Relaxed point defects in LaTmO3 (Pnma)

Each is one defect in a periodic cell, named by the atoms that it adds and removes. Nearby atoms may have rearranged, and its site needn't be the most stable one. Unless it was free, the lattice is the bulk crystal's, which may come from another functional.

One O vacancy (La16O47Tm16), loosely relaxed in r2SCAN:
79
Lattice="0 0 11.656 -6.0173 -8.3924 5.828 6.0173 -8.3924 5.828" pbc="T T T"
La -0.297 -2.106 2.998
O 1.182 -3.658 4.049
O -1.835 -3.672 4.716
O -0.304 -6.298 5.118
Tm -6.01 -8.385 5.825
Tm 0.003 -4.198 5.834
Tm 0.002 -0.003 5.828
La -2.704 -6.303 5.913
La 3.309 -6.297 5.909
O 0.321 -2.101 6.537
O -4.169 -7.867 6.938
O 1.84 -7.86 6.954
O 1.828 -4.751 6.966
O -1.167 -7.865 7.607
O 4.826 -7.863 7.595
O -1.174 -4.744 7.624
O -2.698 -10.496 8.016
O 3.319 -10.495 8.084
Tm -3.009 -8.398 8.731
La 0.3 -6.312 8.655
Tm -2.993 -4.193 8.726
Tm 3.011 -4.201 8.741
Tm 3.001 -12.595 8.757
La -0.297 -10.481 8.836
Tm 3.013 -8.386 8.752
La -0.286 -2.089 8.828
O -3.305 -6.295 9.421
O 2.701 -6.292 9.461
O 1.177 -12.027 9.884
O -4.837 -8.94 9.871
O 1.164 -8.914 9.866
O 1.2 -3.632 9.889
O -1.825 -12.048 10.51
O -1.83 -8.948 10.512
O 4.182 -8.93 10.534
O -1.823 -3.649 10.515
O -0.307 -14.682 10.946
O -0.327 -6.29 10.938
La -3.303 -10.495 11.558
La 2.702 -10.492 11.565
Tm 0.004 -4.199 11.649
Tm 0 -12.587 11.662
Tm -0.014 -8.384 11.655
La -2.746 -6.263 11.719
La 3.309 -6.317 11.751
O 0.289 -10.485 12.374
O 0.296 -2.097 12.365
O 1.848 -13.113 12.777
O 1.823 -7.851 12.784
O -4.191 -7.834 12.785
O 1.827 -4.749 12.788
O -1.201 -13.149 13.414
O -1.176 -7.835 13.442
O 4.834 -7.849 13.432
O -1.187 -4.72 13.434
O 3.328 -10.498 13.842
O -2.699 -10.485 13.851
La 0.287 -14.685 14.495
La 0.291 -6.279 14.479
Tm -3.013 -8.377 14.558
Tm 2.998 -8.407 14.565
Tm 3.007 -4.196 14.563
La -0.329 -10.473 14.656
O -3.327 -6.298 15.294
O 2.696 -6.3 15.273
O 1.176 -8.96 15.693
O -4.835 -8.931 15.694
O -1.793 -12.011 16.323
O -1.821 -8.936 16.336
O 4.212 -8.933 16.32
O -0.309 -14.685 16.783
La -3.305 -10.476 17.382
La 2.762 -10.457 17.43
Tm 0.002 -12.576 17.501
Tm 0.013 -8.402 17.477
O 0.325 -10.497 18.194
O 1.801 -13.145 18.653
O -1.188 -13.137 19.236
La 0.286 -14.691 20.313

One O vacancy (La16O47Tm16, charge -2, atomic moments summing to 1.2 μB), relaxed in r2SCAN:
79
Lattice="0 0 11.656 -6.0173 -8.3924 5.828 6.0173 -8.3924 5.828" pbc="T T T"
Tm -3.004 -4.253 2.979
La -0.323 -2.102 2.999
O 1.186 -3.636 4.059
O -1.844 -3.69 4.762
O -0.305 -6.279 5.138
Tm 0.003 -4.188 5.85
Tm 0.001 -0.018 5.832
La 3.32 -6.303 5.901
La -2.695 -6.239 6.022
O 0.338 -2.101 6.541
O -4.166 -7.883 6.922
O 1.85 -7.87 6.944
O 1.809 -4.767 6.983
O 4.803 -7.918 7.571
O -1.162 -7.849 7.595
O -1.171 -4.684 7.654
O -2.667 -10.507 7.988
O 3.298 -10.526 8.173
Tm -2.996 -8.433 8.714
La 0.254 -6.267 8.671
La -0.262 -10.525 8.778
Tm 2.995 -8.379 8.764
La -0.321 -2.177 8.845
O -3.223 -6.337 9.291
O 2.688 -6.303 9.476
O 1.176 -12.028 9.916
O -4.83 -8.934 9.865
O 1.14 -8.926 9.857
O 1.219 -3.68 9.907
O -1.834 -12.062 10.516
O -1.826 -8.985 10.49
O 4.198 -8.956 10.518
O -1.719 -3.56 10.466
O -0.299 -14.687 10.941
O -0.365 -6.278 10.942
La -3.292 -10.495 11.577
La 2.677 -10.503 11.559
La -2.851 -6.195 11.632
Tm -0.013 -12.591 11.681
Tm -0.043 -8.367 11.651
Tm -0.007 -4.211 11.672
La 3.37 -6.246 11.767
O 0.27 -10.475 12.364
O 0.283 -2.1 12.378
O 1.83 -7.828 12.737
O 1.833 -13.078 12.779
O -4.186 -7.85 12.787
O 1.825 -4.731 12.796
O -1.278 -13.254 13.337
O 4.803 -7.789 13.38
O -1.16 -7.859 13.472
O -1.182 -4.7 13.471
O 3.321 -10.467 13.803
O -2.715 -10.507 13.855
La 0.315 -14.726 14.474
Tm 2.998 -8.397 14.528
La 0.306 -6.326 14.502
Tm -2.983 -12.616 14.562
Tm -3.006 -8.372 14.576
Tm 2.854 -12.509 14.694
La -0.313 -10.42 14.668
O 2.722 -6.279 15.247
O -3.316 -6.329 15.382
O 1.108 -8.751 15.609
O -4.816 -9.013 15.703
O -1.796 -12.068 16.338
O -1.813 -8.987 16.348
O 4.222 -8.89 16.277
O -0.284 -14.72 16.774
Tm 0.144 -12.582 17.373
La -3.297 -10.529 17.354
La 2.821 -10.397 17.482
Tm -5.991 -8.39 17.455
Tm 0.014 -8.388 17.474
O 0.382 -10.472 18.162
O 1.714 -13.238 18.834
O -1.185 -13.101 19.216
La 0.274 -14.646 20.275
Tm -3.005 -12.579 20.386

One O vacancy (La16O47Tm16, charge -4), loosely relaxed in r2SCAN:
79
Lattice="0 0 11.656 -6.0173 -8.3924 5.828 6.0173 -8.3924 5.828" pbc="T T T"
La -0.327 -2.112 3.016
O 1.201 -3.652 4.046
O -1.833 -3.686 4.71
O -0.27 -6.291 5.138
Tm 0.03 -8.382 5.832
Tm 0.025 -4.201 5.829
La -2.73 -6.298 5.982
La 3.319 -6.285 5.975
O 0.286 -2.06 6.462
O -4.114 -8.041 6.796
O 1.894 -7.92 6.887
O 1.893 -4.646 6.886
O 4.806 -7.904 7.56
O -1.063 -8.047 7.676
O -1.061 -4.534 7.681
O 3.273 -10.511 8.009
O -2.672 -10.485 8.098
Tm 2.978 -8.416 8.744
Tm 2.98 -4.174 8.745
Tm -2.974 -12.577 8.76
La -0.337 -10.421 8.751
Tm -3.002 -8.093 8.814
La 0.146 -6.295 8.807
Tm -3.006 -4.5 8.813
La -0.341 -2.186 8.756
O 2.677 -6.297 9.405
O 1.13 -12.049 9.799
O -4.858 -8.973 9.818
O 1.139 -8.898 9.869
O 1.148 -3.696 9.88
O -1.805 -11.968 10.499
O 4.188 -9.004 10.488
O -1.878 -8.801 10.642
O -1.864 -3.801 10.65
O -0.366 -14.692 10.905
O -0.057 -6.297 11.183
La -3.337 -10.435 11.516
Tm 0.005 -12.572 11.619
Tm 0.005 -0.023 11.613
La 2.744 -10.601 11.698
Tm 0.016 -8.438 11.709
La -2.582 -6.293 11.741
La 3.208 -6.3 11.707
Tm 0.026 -4.161 11.716
O 0.31 -10.51 12.376
O 0.326 -2.088 12.378
O 1.893 -12.936 12.643
O -4.219 -7.856 12.798
O 1.855 -7.898 12.829
O 1.866 -4.701 12.83
O -1.232 -13.109 13.374
O 4.82 -7.824 13.386
O -1.082 -7.966 13.572
O -1.063 -4.615 13.589
O -2.743 -10.47 13.834
O 3.349 -10.484 13.923
La 0.284 -14.697 14.422
La 0.331 -6.304 14.49
Tm -3.037 -8.373 14.565
Tm 3.045 -8.401 14.587
La -0.324 -10.472 14.681
O -3.409 -6.295 15.298
O 2.724 -6.292 15.307
O -4.89 -8.948 15.628
O 1.191 -11.97 15.668
O 1.184 -8.906 15.683
O -1.816 -11.97 16.307
O 4.209 -9.023 16.329
O -1.83 -8.902 16.361
O -0.583 -14.683 16.688
La 2.685 -10.565 17.344
Tm 0.024 -16.697 17.406
Tm 0.031 -12.677 17.402
La -3.263 -10.38 17.522
O 0.286 -10.52 18.116
O 1.815 -13.1 18.614
O -1.181 -13.128 19.224
La 0.29 -14.683 20.28
Tm 2.989 -12.611 20.397

One O vacancy (La16O47Tm16, charge -3, atomic moments summing to 0.6 μB), loosely relaxed in r2SCAN:
79
Lattice="0 0 11.656 -6.0173 -8.3924 5.828 6.0173 -8.3924 5.828" pbc="T T T"
Tm -2.969 -4.258 3.011
La -0.318 -2.093 3.001
O 1.222 -3.606 4.082
O -1.831 -3.64 4.784
O -0.302 -6.251 5.168
Tm 0.03 -8.378 5.837
La 3.302 -6.285 5.903
Tm -0.005 -4.166 5.853
La -2.685 -6.275 6.05
O 0.362 -2.079 6.556
O -4.173 -7.95 6.901
O 1.802 -7.783 6.999
O 1.819 -4.727 6.98
O 4.786 -7.948 7.552
O -1.169 -7.834 7.599
O -1.136 -4.654 7.668
O -2.677 -10.512 7.981
O 3.31 -10.515 8.268
Tm -2.995 -8.443 8.713
La 0.27 -6.234 8.665
La -0.26 -10.56 8.765
Tm 2.986 -8.372 8.759
La -0.34 -2.249 8.858
O -3.257 -6.328 9.207
O 2.708 -6.297 9.489
O 1.143 -12.083 9.887
O 1.139 -8.954 9.863
O -4.829 -8.913 9.88
O 1.222 -3.729 9.914
O -1.833 -12.092 10.507
O -1.816 -9.033 10.461
O -1.72 -3.685 10.471
O 4.191 -8.871 10.552
O -0.316 -14.719 10.918
O -0.372 -6.296 10.947
La 2.656 -10.454 11.536
La -2.919 -6.049 11.532
La -3.284 -10.534 11.566
Tm -0.077 -8.366 11.639
Tm -0.005 -0.02 11.599
Tm -0.006 -12.608 11.697
Tm -5.995 -8.399 11.697
Tm 0.013 -4.254 11.701
La 3.387 -6.295 11.78
O 0.247 -10.492 12.335
O 0.258 -2.132 12.373
O 1.845 -13.104 12.727
O 1.857 -7.904 12.704
O -4.214 -7.752 12.826
O 1.836 -4.786 12.803
O -1.325 -13.313 13.289
O 4.798 -7.751 13.398
O -1.098 -7.987 13.542
O -1.113 -4.664 13.563
O 3.368 -10.467 13.74
O -2.736 -10.502 13.85
La 0.307 -14.748 14.472
La 0.325 -6.372 14.533
Tm -2.96 -12.611 14.572
La -0.358 -10.319 14.648
Tm 3.002 -8.444 14.552
Tm -3.03 -8.348 14.563
Tm 2.757 -12.456 14.676
O 2.747 -6.289 15.234
O -3.31 -6.327 15.4
O 1.043 -8.603 15.572
O -4.804 -9.062 15.71
O -1.801 -12.002 16.326
O 4.226 -9.015 16.265
O -1.846 -8.921 16.385
O -0.244 -14.698 16.791
Tm 0.145 -12.553 17.298
La -3.316 -10.492 17.34
La 2.864 -10.602 17.535
O 0.408 -10.455 18.137
O 1.766 -13.117 18.817
O -1.168 -13.058 19.207
La 0.29 -14.579 20.257
Tm -3.003 -12.589 20.371

One O vacancy (La16O47Tm16, charge -1, atomic moments summing to 0.6 μB), loosely relaxed in r2SCAN:
79
Lattice="0 0 11.656 -6.0173 -8.3924 5.828 6.0173 -8.3924 5.828" pbc="T T T"
Tm -3.01 -4.222 2.947
La -0.298 -2.118 2.999
O 1.187 -3.659 4.062
O -1.841 -3.687 4.74
O -0.301 -6.291 5.125
Tm -0.003 -4.195 5.85
Tm 0.003 -0.014 5.829
La -2.698 -6.281 5.943
La 3.313 -6.288 5.918
O 0.319 -2.103 6.547
O -4.169 -7.876 6.935
O 1.839 -7.862 6.951
O 1.806 -4.762 6.988
O -1.175 -7.852 7.603
O 4.793 -7.867 7.558
O -1.182 -4.722 7.643
O -2.695 -10.492 8.02
O 3.325 -10.507 8.155
Tm -3.01 -8.399 8.734
La 0.285 -6.294 8.656
La -0.289 -10.493 8.803
Tm 3.007 -8.381 8.757
La -0.32 -2.129 8.851
O -3.31 -6.297 9.426
O 2.703 -6.293 9.466
O 1.174 -12.028 9.881
O -4.828 -8.957 9.879
O 1.154 -8.918 9.862
O 1.208 -3.644 9.897
O -1.828 -12.048 10.511
O -1.831 -8.953 10.511
O 4.189 -8.933 10.531
O -1.769 -3.601 10.49
O -0.3 -14.686 10.924
O -0.338 -6.284 10.932
La -3.297 -10.502 11.564
La 2.694 -10.5 11.555
Tm -0.001 -12.596 11.655
Tm -0.015 -8.38 11.656
La -2.747 -6.272 11.728
Tm 0.004 -4.201 11.655
La 3.348 -6.267 11.757
O 0.292 -10.485 12.367
O 0.287 -2.094 12.37
O 1.843 -13.115 12.761
O -4.193 -7.844 12.794
O 1.824 -7.829 12.763
O 1.82 -4.742 12.802
O -1.26 -13.197 13.349
O -1.221 -7.762 13.392
O 4.819 -7.826 13.408
O -1.173 -4.697 13.456
O -2.685 -10.494 13.847
O 3.281 -10.492 13.836
La 0.282 -14.698 14.479
Tm 2.991 -8.395 14.548
La 0.3 -6.296 14.489
Tm -3 -12.595 14.569
Tm 2.954 -12.562 14.605
Tm -2.992 -8.395 14.566
La -0.283 -10.526 14.663
O -3.32 -6.315 15.319
O 2.705 -6.292 15.266
O 1.133 -8.882 15.638
O -4.82 -8.97 15.699
O -1.814 -12.043 16.349
O 4.229 -8.927 16.281
O -1.824 -8.95 16.35
O -0.287 -14.697 16.785
Tm 0.062 -12.574 17.438
La -3.303 -10.49 17.381
La 2.813 -10.417 17.486
Tm -6.003 -8.383 17.463
Tm 0.016 -8.401 17.468
O 0.346 -10.48 18.184
O 1.79 -13.194 18.703
O -1.178 -13.118 19.228
La 0.298 -14.678 20.277
Tm -3 -12.59 20.39
